Relaxed structures: P63/mmc InGaO3(0001) on Pnma K2SO4(100)

6 cells of InGaO3(0001) on 1 of K2SO4(100), with [01-10] along [010]; the film is strained by −0.4% and −1.3% in the plane and +0.9% along its normal. The learned potential PET-MAD placed the film on the substrate, for up to three pairs of terminations. DFT then relaxed up to 6 Å on each side of the interface, with the rest of the substrate held and the rest of the film rigid, and the same atoms of each slab alone.

The interface (18 Ga, 18 In, 20 K, 94 O and 10 S atoms), relaxed in r2SCAN+rVV10:
160
Lattice="5.6761 0 0 0 9.9218 0 0 0 51.84" pbc="T T F"
K 4.249 3.037 6.763
O 4.268 5.693 7.114
O 0.194 1.548 8.107
O 2.623 1.56 8.118
K 4.257 8.81 8.129
O 1.417 9.376 8.216
S 1.409 0.87 8.64
S 4.258 5.687 8.592
O 4.255 4.269 9.078
O 3.048 6.364 9.116
O 5.46 6.365 9.13
K 1.418 4.14 9.416
O 1.403 0.972 10.123
K 4.256 1.955 10.403
K 1.421 7.962 10.528
O 4.256 9.091 10.779
K 4.257 5.862 11.785
O 0.206 3.483 11.988
O 2.627 3.475 11.987
O 1.423 5.569 12.013
S 4.257 9.126 12.258
S 1.419 4.166 12.509
O 4.257 0.606 12.75
O 3.049 8.445 12.778
O 5.465 8.445 12.778
K 1.419 0.895 12.976
O 1.419 4.128 13.982
K 4.257 2.959 14.138
K 1.419 6.963 14.318
O 4.257 5.793 14.474
K 4.257 9.027 15.48
O 0.211 1.477 15.678
O 2.627 1.477 15.678
O 1.419 9.316 15.706
S 4.257 5.756 15.947
S 1.419 0.795 16.197
O 4.257 4.355 16.437
O 3.049 6.438 16.466
O 5.465 6.438 16.466
K 1.419 4.066 16.664
O 1.419 0.832 17.67
K 4.257 2.002 17.826
K 1.419 7.92 18.005
O 4.257 9.089 18.162
K 4.257 5.856 19.168
O 0.211 3.484 19.366
O 2.627 3.484 19.366
O 1.419 5.567 19.394
S 4.248 9.157 19.64
S 1.419 4.164 19.885
O 4.242 0.647 20.117
O 3.037 8.479 20.168
O 5.463 8.491 20.171
K 1.412 0.931 20.354
O 1.424 4.113 21.363
K 1.342 6.998 21.611
K 4.235 2.959 21.651
O 4.334 5.637 21.807
K 4.211 9.133 22.981
O 2.573 1.436 23.128
O 0.16 1.499 23.306
S 4.233 5.886 23.262
O 1.322 9.303 23.369
O 2.998 6.644 23.544
S 1.384 0.81 23.73
O 5.431 6.638 23.702
K 1.342 3.968 23.959
O 4.181 4.563 23.973
O 1.479 0.94 25.25
K 1.438 7.658 25.423
O 3.763 9.295 25.726
O 3.609 2.775 25.849
O 3.961 6.228 26.137
Ga 3.173 1.048 26.213
Ga 3.79 4.464 26.385
Ga 4.191 7.91 26.84
O 5.482 8.834 27.983
O 2.885 0.924 28.094
O 2.998 4.314 28.123
O 0.049 2.584 28.187
O 0.063 5.858 28.238
O 2.923 7.64 28.239
In 0.978 0.977 29.143
In 3.868 2.609 29.219
In 1.006 4.228 29.192
In 0.979 7.497 29.23
In 3.879 5.899 29.336
In 3.8 9.226 29.415
O 4.796 0.92 30.3
O 1.984 2.583 30.283
O 1.967 5.887 30.323
O 1.83 9.247 30.271
O 4.785 4.22 30.353
O 4.779 7.569 30.376
O 1.006 0.937 32.28
Ga 4.785 0.937 32.28
Ga 1.947 2.591 32.28
O 3.845 2.591 32.28
O 1.006 4.244 32.28
Ga 4.785 4.244 32.28
Ga 1.947 5.898 32.28
O 3.845 5.898 32.28
O 1.006 7.552 32.28
Ga 4.785 7.552 32.28
Ga 1.947 9.205 32.28
O 3.845 9.205 32.28
O 4.778 0.938 34.245
O 1.94 2.591 34.245
O 4.778 4.245 34.245
O 1.94 5.899 34.245
O 4.778 7.552 34.245
O 1.94 9.206 34.245
In 0.997 0.937 35.314
In 3.835 2.591 35.314
In 0.997 4.245 35.314
In 3.835 5.898 35.314
In 0.997 7.552 35.314
In 3.835 9.206 35.314
O 2.891 0.937 36.382
O 0.053 2.59 36.382
O 2.891 4.244 36.382
O 0.053 5.898 36.382
O 2.891 7.551 36.382
O 0.053 9.205 36.382
O 0.986 0.937 38.347
Ga 2.883 0.938 38.347
Ga 0.045 2.591 38.347
O 3.824 2.591 38.347
O 0.986 4.245 38.347
Ga 2.883 4.245 38.347
Ga 0.045 5.899 38.347
O 3.824 5.898 38.347
O 0.986 7.552 38.347
Ga 2.883 7.552 38.347
Ga 0.045 9.206 38.347
O 3.824 9.205 38.347
O 0.058 2.59 40.273
O 0.058 5.897 40.273
O 0.058 9.205 40.273
O 2.883 0.936 40.351
O 2.883 4.244 40.351
O 2.883 7.551 40.351
In 0.963 0.936 41.29
In 0.963 4.244 41.29
In 0.963 7.551 41.29
In 3.879 2.591 41.461
In 3.879 5.898 41.461
In 3.879 9.205 41.461
O 4.832 0.938 42.427
O 4.832 4.245 42.427
O 4.832 7.553 42.427
O 1.888 2.591 42.499
O 1.888 5.898 42.499
O 1.888 9.206 42.499
Ga 1.458 2.592 44.271
Ga 1.458 5.9 44.271
Ga 1.458 9.207 44.271
O 1.384 0.939 44.979
O 1.384 4.246 44.979
O 1.384 7.553 44.979

The strained slab of P63/mmc InGaO3(0001) alone (18 Ga, 18 In and 54 O atoms), relaxed in r2SCAN+rVV10:
90
Lattice="5.6761 0 0 0 9.9218 0 0 0 33.6" pbc="T T F"
O 3.421 2.565 7.156
O 3.421 5.872 7.156
O 3.421 9.18 7.156
Ga 3.356 0.911 7.86
Ga 3.356 4.219 7.86
Ga 3.356 7.526 7.86
O 2.885 0.912 9.617
O 2.885 4.219 9.618
O 2.885 7.527 9.618
O 5.613 2.566 9.682
O 5.613 5.873 9.682
O 5.613 9.181 9.682
In 0.895 0.912 10.653
In 0.895 4.22 10.653
In 0.895 7.527 10.653
In 3.81 2.566 10.832
In 3.81 5.873 10.832
In 3.81 9.181 10.832
O 4.717 0.912 11.845
O 1.888 2.566 11.767
O 4.717 4.22 11.845
O 1.888 5.873 11.767
O 4.717 7.527 11.845
O 1.888 9.18 11.767
O 0.957 0.913 13.77
Ga 4.736 0.913 13.77
Ga 1.897 2.567 13.77
O 3.795 2.567 13.77
O 0.957 4.22 13.77
Ga 4.736 4.22 13.77
Ga 1.897 5.874 13.77
O 3.795 5.874 13.77
O 0.957 7.528 13.77
Ga 4.736 7.528 13.77
Ga 1.897 9.181 13.77
O 3.795 9.181 13.77
O 4.729 0.914 15.735
O 1.891 2.567 15.735
O 4.729 4.221 15.735
O 1.891 5.875 15.735
O 4.729 7.528 15.735
O 1.891 9.182 15.735
In 0.948 0.913 16.804
In 3.786 2.567 16.804
In 0.948 4.221 16.804
In 3.786 5.874 16.804
In 0.948 7.528 16.804
In 3.786 9.182 16.804
O 2.842 0.913 17.872
O 0.004 2.566 17.872
O 2.842 4.22 17.872
O 0.004 5.874 17.872
O 2.842 7.527 17.872
O 0.004 9.181 17.872
O 0.937 0.913 19.837
Ga 2.834 0.914 19.837
O 3.775 2.567 19.837
Ga 5.672 2.567 19.837
O 0.937 4.221 19.837
Ga 2.834 4.221 19.837
O 3.775 5.874 19.837
Ga 5.672 5.875 19.837
O 0.937 7.528 19.837
Ga 2.834 7.528 19.837
O 3.775 9.181 19.837
Ga 5.672 9.182 19.837
O 2.833 0.912 21.841
O 0.009 2.566 21.763
O 2.833 4.22 21.841
O 0.009 5.873 21.763
O 2.833 7.527 21.841
O 0.009 9.181 21.763
In 0.913 0.912 22.779
In 0.913 4.22 22.779
In 0.913 7.527 22.779
In 3.83 2.567 22.951
In 3.83 5.874 22.951
In 3.83 9.181 22.951
O 4.783 0.914 23.917
O 4.783 4.221 23.917
O 4.783 7.529 23.917
O 1.839 2.567 23.989
O 1.839 5.874 23.989
O 1.839 9.182 23.989
Ga 1.409 2.568 25.761
Ga 1.409 5.876 25.761
Ga 1.409 9.183 25.761
O 1.335 0.915 26.469
O 1.335 4.222 26.469
O 1.335 7.529 26.469

The interface (18 Ga, 18 In, 20 K, 94 O and 10 S atoms), relaxed in r2SCAN+rVV10:
160
Lattice="5.6761 0 0 0 9.9218 0 0 0 51.84" pbc="T T F"
K 1.416 6.907 6.738
O 4.25 6.529 6.754
K 4.255 9.183 7.782
O 0.205 1.419 7.946
O 4.252 4.368 7.939
O 1.412 9.233 7.915
O 2.629 1.413 7.955
S 4.253 5.831 8.078
S 1.414 0.725 8.429
K 1.42 3.888 8.849
O 3.036 6.262 8.825
O 5.475 6.259 8.819
O 1.407 0.703 9.918
K 4.26 2.004 9.999
K 1.419 7.905 10.279
O 4.256 9.077 10.398
K 4.258 5.894 11.417
O 0.206 3.488 11.593
O 2.627 3.48 11.593
O 1.423 5.571 11.645
S 4.257 9.128 11.872
S 1.419 4.166 12.125
O 4.257 0.606 12.366
O 3.049 8.445 12.394
O 5.465 8.445 12.394
K 1.419 0.895 12.592
O 1.419 4.128 13.598
K 4.257 2.959 13.754
K 1.419 6.963 13.934
O 4.257 5.793 14.09
K 4.257 9.027 15.096
O 0.211 1.477 15.294
O 2.627 1.477 15.294
O 1.419 9.316 15.322
S 4.257 5.756 15.563
S 1.419 0.795 15.813
O 4.257 4.355 16.053
O 3.049 6.438 16.082
O 5.465 6.438 16.082
K 1.419 4.066 16.279
O 1.419 0.832 17.286
K 4.257 2.002 17.442
K 1.419 7.92 17.621
O 4.257 9.089 17.777
K 4.257 5.856 18.784
O 0.211 3.484 18.982
O 2.627 3.484 18.982
O 1.419 5.567 19.01
S 4.24 9.132 19.261
S 1.422 4.167 19.5
O 4.223 0.623 19.744
O 3.027 8.443 19.764
O 5.459 8.463 19.768
K 1.374 0.843 19.955
O 1.438 4.111 20.977
K 4.267 2.971 21.141
K 1.335 7.039 21.318
O 4.401 5.69 21.452
O 1.094 9.424 22.716
O 0.386 1.816 22.852
S 4.278 5.776 22.924
O 3.034 6.489 23.288
S 1.195 0.752 23.459
O 4.229 4.386 23.481
O 5.445 6.486 23.494
K 4.104 8.857 23.538
K 1.461 4.307 23.561
O 2.595 1.162 23.65
O 0.553 0.523 24.864
K 4.614 2.526 25.147
O 1.918 5.468 25.9
O 2.374 8.783 25.95
O 2.191 2.397 26.115
Ga 1.777 0.588 26.35
Ga 1.946 7.146 26.469
Ga 2.356 4.031 26.931
O 3.693 4.966 28.072
O 1.225 0.413 28.15
O 1.248 7.027 28.226
O 3.992 1.981 28.297
O 4.026 8.58 28.317
O 1.187 3.736 28.374
In 4.953 0.359 29.255
In 4.911 3.623 29.277
In 4.972 7.031 29.297
In 2.142 2.015 29.404
In 2.168 8.673 29.354
In 2.097 5.341 29.538
O 3.064 0.363 30.438
O 0.236 2.003 30.403
O 0.115 5.368 30.359
O 3.087 6.966 30.425
O 0.275 8.656 30.392
O 3.069 3.675 30.473
Ga 3.068 0.371 32.378
O 4.966 0.371 32.378
Ga 0.23 2.024 32.378
O 2.128 2.024 32.378
Ga 3.068 3.678 32.378
O 4.966 3.678 32.378
Ga 0.23 5.332 32.378
O 2.128 5.332 32.378
Ga 3.068 6.985 32.378
O 4.966 6.985 32.378
Ga 0.23 8.639 32.378
O 2.128 8.639 32.378
O 3.062 0.371 34.343
O 0.224 2.025 34.343
O 3.062 3.679 34.343
O 0.224 5.332 34.343
O 3.062 6.986 34.343
O 0.224 8.639 34.343
In 4.957 0.371 35.412
In 2.119 2.025 35.412
In 4.957 3.678 35.412
In 2.119 5.332 35.412
In 4.957 6.986 35.412
In 2.119 8.639 35.412
O 1.175 0.37 36.48
O 4.013 2.024 36.48
O 1.175 3.678 36.48
O 4.013 5.331 36.48
O 1.175 6.985 36.48
O 4.013 8.639 36.48
Ga 1.167 0.371 38.446
O 4.946 0.371 38.445
O 2.108 2.025 38.445
Ga 4.005 2.025 38.446
Ga 1.167 3.679 38.446
O 4.946 3.678 38.445
O 2.108 5.332 38.445
Ga 4.005 5.332 38.446
Ga 1.167 6.986 38.446
O 4.946 6.985 38.445
O 2.108 8.639 38.445
Ga 4.005 8.639 38.446
O 1.166 0.37 40.449
O 4.018 2.024 40.371
O 1.166 3.677 40.449
O 4.018 5.331 40.371
O 1.166 6.984 40.449
O 4.018 8.638 40.371
In 4.923 0.37 41.388
In 4.923 3.677 41.388
In 4.923 6.984 41.388
In 2.163 2.024 41.559
In 2.163 5.332 41.559
In 2.163 8.639 41.559
O 3.116 0.372 42.525
O 3.116 3.679 42.525
O 3.116 6.986 42.525
O 0.172 2.025 42.597
O 0.172 5.332 42.597
O 0.172 8.639 42.597
Ga 5.418 2.026 44.369
Ga 5.418 5.333 44.369
Ga 5.418 8.641 44.369
O 5.344 0.372 45.077
O 5.344 3.68 45.077
O 5.344 6.987 45.077
